Relaxed crystal structures

BaBe2GaP3 (P42/mmc), relaxed in r2SCAN:
{"group": "P4_2/mmc", "cell": {"a": 6.403, "c": 6.459}, "sites": [["Ba", "2c", 0, 0.5, 0], ["Ga", "2e", 0, 0, 0.25], ["Be", "4k", 0.2649, 0.5, 0.5], ["P", "2f", 0.5, 0.5, 0.25], ["P", "4j", 0.2689, 0, 0]]}

BaAg2P4 (I4/mmm), relaxed in r2SCAN:
{"group": "I4/mmm", "cell": {"a": 7.121, "c": 6.168}, "sites": [["Ba", "2a", 0, 0, 0], ["Ag", "4d", 0, 0.5, 0.25], ["P", "8j", 0.2798, 0.5, 0]]}

BaAgP (P63/mmc), relaxed in PBEsol:
{"group": "P6_3/mmc", "cell": {"a": 4.431, "c": 8.835}, "sites": [["Ba", "2a", 0, 0, 0], ["Ag", "2d", "1/3", "2/3", 0.75], ["P", "2c", "1/3", "2/3", 0.25]]}

BaCa2P2 (I4/mmm), relaxed in r2SCAN:
{"group": "I4/mmm", "cell": {"a": 4.664, "c": 13.968}, "sites": [["Ba", "2a", 0, 0, 0], ["Ca", "4d", 0, 0.5, 0.25], ["P", "4e", 0, 0, 0.365]]}
